Relaxed structures: Fm-3m NaF(100) on R-3m LaCuO2(11-20)

7 cells of NaF(100) on 2 of LaCuO2(11-20), with [01-3] along [2-201]; the film is strained by +4.6% and −1.1% in the plane and −0.3% along its normal. The learned potential PET-MAD placed the film on the substrate, for up to three pairs of terminations. DFT then relaxed up to 6 Å on each side of the interface, with the rest of the substrate held and the rest of the film rigid, and the same atoms of each slab alone.

The interface (20 Cu, 56 F, 20 La, 56 Na and 40 O atoms), relaxed in r2SCAN+rVV10:
192
Lattice="3.6285 6.178 0 -8.4794 6.178 0 0 0 50.4" pbc="T T F"
La -1.208 3.089 7.474
La -3.633 9.267 7.474
O -7.028 5.321 7.56
O -0.974 5.321 7.56
Cu -5.458 6.177 7.624
Cu 0.596 6.177 7.624
O -3.888 7.029 7.566
O 2.166 7.029 7.566
La -2.433 6.175 9.218
La 3.621 6.175 9.218
O 0.126 2.484 9.269
O -2.551 3.688 9.266
O -2.299 8.662 9.269
Cu -6.664 9.262 9.298
Cu -0.61 9.262 9.298
O -4.976 9.866 9.266
La -1.21 3.09 11.228
O -7.137 5.516 11.197
O -1.083 5.516 11.197
Cu -5.454 6.178 11.194
Cu 0.6 6.178 11.194
O -3.772 6.841 11.202
O 2.282 6.841 11.202
La -3.635 9.268 11.228
La 0 0 13.106
O 0.139 2.431 13.106
Cu -4.24 3.089 13.106
Cu 1.814 3.089 13.106
O -2.565 3.747 13.106
La -2.425 6.178 13.106
O -2.286 8.609 13.106
O -4.99 9.925 13.106
La -1.213 3.089 15.022
O -7.127 5.52 15.022
O -1.073 5.52 15.022
Cu -5.452 6.178 15.022
Cu 0.601 6.178 15.022
O -3.777 6.835 15.022
O 2.276 6.835 15.022
La -3.638 9.267 15.022
La 0 0 16.938
O 0.139 2.432 16.938
Cu -4.24 3.089 16.938
Cu 1.814 3.089 16.938
O -2.565 3.747 16.938
La -2.425 6.178 16.938
O -2.286 8.609 16.938
O -4.99 9.925 16.938
La -1.213 3.089 18.854
O -7.127 5.52 18.854
O -1.073 5.52 18.854
Cu -5.452 6.178 18.854
Cu 0.601 6.178 18.854
O -3.777 6.835 18.854
O 2.276 6.835 18.854
La -3.638 9.267 18.854
O -2.654 3.736 20.716
La -2.449 6.154 20.721
O -5.044 9.959 20.745
O 0.081 2.462 20.823
Cu 1.748 3.152 20.829
La -8.42 6.204 20.75
O -2.356 8.591 20.793
Cu -0.696 9.27 20.768
O -0.955 5.427 22.505
Cu 0.734 5.983 22.584
O -7.019 5.504 22.685
Cu -5.326 6.083 22.74
O 2.347 6.728 22.708
La -3.767 9.241 22.75
La -1.417 3.024 22.751
O -3.672 6.779 22.783
Cu 1.574 3.174 24.177
Cu -4.283 3.388 24.327
O -5.318 10.161 24.299
La -2.026 6.35 24.366
O 0.02 2.316 24.465
O -2.688 4.182 24.489
La -8.337 6.202 24.489
O -2.198 8.668 24.457
F 2.672 5.773 26.819
F -6.88 7.204 26.822
Na -6.303 9.611 26.847
Na -0.677 1.944 26.9
Na -2.627 4.199 26.899
F -2.149 6.478 26.859
Na -1.778 8.77 26.899
Na -4.583 6.958 27.01
F -0.182 4.032 27.108
F -4.911 4.773 27.095
Na 0.361 6.093 27.097
F 0.607 8.222 27.062
F -4.082 9.095 27.169
Na -3.498 11.189 27.199
F -0.653 1.682 29.241
Na -2.141 6.511 29.238
Na -6.837 7.411 29.242
F -6.376 9.622 29.221
Na -0.233 3.896 29.306
F -2.565 4.32 29.274
Na -4.872 4.726 29.325
Na 2.556 5.658 29.261
F 0.229 6.098 29.321
F -4.508 6.937 29.292
Na 0.618 8.304 29.294
F -1.727 8.708 29.273
Na -4.058 9.132 29.357
F -3.627 11.37 29.357
Na -6.388 9.615 31.55
Na -0.669 1.667 31.551
F -0.235 3.874 31.571
Na -2.567 4.317 31.566
F -4.907 4.744 31.582
F 2.528 5.64 31.559
Na 0.194 6.086 31.574
F -2.147 6.519 31.553
Na -4.488 6.952 31.568
F -6.82 7.413 31.552
F 0.627 8.293 31.569
Na -1.714 8.717 31.565
F -4.056 9.162 31.59
Na -3.617 11.378 31.589
F -0.673 1.667 33.846
Na -0.241 3.874 33.846
F -2.577 4.315 33.846
Na -4.912 4.756 33.846
Na 2.525 5.639 33.846
F 0.19 6.08 33.846
Na -2.146 6.522 33.846
F -4.481 6.963 33.846
Na -6.817 7.404 33.846
Na 0.621 8.287 33.846
F -1.715 8.728 33.846
Na -4.05 9.169 33.846
F -6.386 9.611 33.846
F -3.619 11.376 33.846
Na -0.673 1.667 36.112
F -0.241 3.874 36.112
Na -2.577 4.315 36.112
F -4.912 4.756 36.112
F 2.525 5.639 36.112
Na 0.19 6.08 36.112
F -2.146 6.522 36.112
Na -4.481 6.963 36.112
F -6.817 7.404 36.112
F 0.621 8.287 36.112
Na -1.715 8.728 36.112
F -4.05 9.169 36.112
Na -6.386 9.611 36.112
Na -3.619 11.376 36.112
F -0.673 1.667 38.377
Na -0.241 3.874 38.377
F -2.577 4.315 38.377
Na -4.912 4.756 38.377
Na 2.525 5.639 38.377
F 0.19 6.08 38.377
Na -2.146 6.522 38.377
F -4.481 6.963 38.377
Na -6.817 7.404 38.377
Na 0.621 8.287 38.377
F -1.715 8.728 38.377
Na -4.05 9.169 38.377
F -6.386 9.611 38.377
F -3.619 11.376 38.377
Na -0.665 1.67 40.659
F -0.238 3.879 40.654
Na -2.569 4.317 40.659
F -4.909 4.761 40.654
F 2.528 5.644 40.654
Na 0.197 6.083 40.659
F -2.143 6.526 40.654
Na -4.474 6.965 40.659
F -6.813 7.409 40.654
F 0.624 8.291 40.654
Na -1.707 8.73 40.659
F -4.047 9.174 40.654
Na -6.378 9.613 40.659
Na -3.612 11.378 40.659
Na -0.241 3.873 42.922
Na -4.912 4.755 42.922
Na 2.525 5.638 42.922
Na -2.146 6.52 42.922
Na -6.816 7.403 42.922
Na 0.621 8.285 42.922
Na -4.05 9.168 42.922
F -0.673 1.667 42.955
F -2.577 4.315 42.955
F 0.19 6.08 42.955
F -4.481 6.963 42.955
F -1.715 8.728 42.955
F -6.386 9.611 42.955
F -3.619 11.376 42.955

The strained slab of Fm-3m NaF(100) alone (56 F and 56 Na atoms), relaxed in r2SCAN+rVV10:
112
Lattice="3.6285 6.178 0 -8.4794 6.178 0 0 0 30.24" pbc="T T F"
F -0.251 3.874 7.142
F -4.923 4.756 7.14
F 2.515 5.635 7.137
F -2.156 6.52 7.136
F -6.827 7.404 7.139
F 0.61 8.284 7.141
F -4.06 9.165 7.14
Na -0.683 1.661 7.171
Na -2.581 4.314 7.171
Na 0.183 6.079 7.169
Na -4.491 6.96 7.17
Na -1.728 8.725 7.171
Na -6.394 9.607 7.171
Na -3.618 11.374 7.171
F -0.684 1.666 9.442
Na -0.253 3.872 9.436
F -2.589 4.316 9.442
Na -4.921 4.756 9.436
Na 2.511 5.638 9.436
F 0.178 6.08 9.442
Na -2.158 6.522 9.435
F -4.492 6.963 9.441
Na -6.829 7.404 9.436
Na 0.606 8.287 9.436
F -1.727 8.728 9.441
Na -4.063 9.17 9.436
F -6.397 9.61 9.442
F -3.631 11.376 9.442
Na -0.684 1.668 11.719
F -0.253 3.874 11.719
Na -2.587 4.316 11.719
F -4.924 4.758 11.718
F 2.513 5.64 11.718
Na 0.178 6.081 11.719
F -2.157 6.523 11.718
Na -4.493 6.963 11.718
F -6.828 7.406 11.718
F 0.609 8.288 11.718
Na -1.727 8.729 11.719
F -4.063 9.171 11.719
Na -6.397 9.612 11.719
Na -3.63 11.376 11.719
F -0.684 1.669 13.996
Na -0.253 3.876 13.996
F -2.588 4.317 13.996
Na -4.924 4.758 13.996
Na 2.513 5.641 13.996
F 0.178 6.082 13.996
Na -2.157 6.523 13.996
F -4.493 6.965 13.996
Na -6.828 7.406 13.996
Na 0.609 8.288 13.996
F -1.726 8.73 13.996
Na -4.062 9.171 13.996
F -6.397 9.612 13.996
F -3.631 11.377 13.996
Na -0.684 1.669 16.261
F -0.253 3.876 16.261
Na -2.588 4.317 16.261
F -4.924 4.758 16.261
F 2.513 5.641 16.261
Na 0.178 6.082 16.261
F -2.157 6.523 16.261
Na -4.493 6.965 16.261
F -6.828 7.406 16.261
F 0.609 8.288 16.261
Na -1.726 8.73 16.261
F -4.062 9.171 16.261
Na -6.397 9.612 16.261
Na -3.631 11.377 16.261
F -0.684 1.669 18.527
Na -0.253 3.876 18.527
F -2.588 4.317 18.527
Na -4.924 4.758 18.527
Na 2.513 5.641 18.527
F 0.178 6.082 18.527
Na -2.157 6.523 18.527
F -4.493 6.965 18.527
Na -6.828 7.406 18.527
Na 0.609 8.288 18.527
F -1.726 8.73 18.527
Na -4.062 9.171 18.527
F -6.397 9.612 18.527
F -3.631 11.377 18.527
Na -0.676 1.671 20.808
F -0.25 3.88 20.804
Na -2.581 4.319 20.808
F -4.92 4.763 20.804
F 2.517 5.645 20.804
Na 0.186 6.084 20.808
F -2.154 6.528 20.804
Na -4.485 6.967 20.808
F -6.825 7.41 20.804
F 0.612 8.293 20.804
Na -1.719 8.732 20.808
F -4.058 9.176 20.804
Na -6.389 9.615 20.808
Na -3.623 11.38 20.808
F -0.684 1.669 23.104
Na -0.253 3.874 23.072
F -2.588 4.317 23.104
Na -4.924 4.757 23.072
Na 2.514 5.639 23.072
F 0.178 6.082 23.104
Na -2.157 6.522 23.072
F -4.493 6.965 23.104
Na -6.828 7.404 23.072
Na 0.609 8.287 23.072
F -1.726 8.73 23.104
Na -4.061 9.17 23.072
F -6.397 9.612 23.104
F -3.631 11.377 23.104
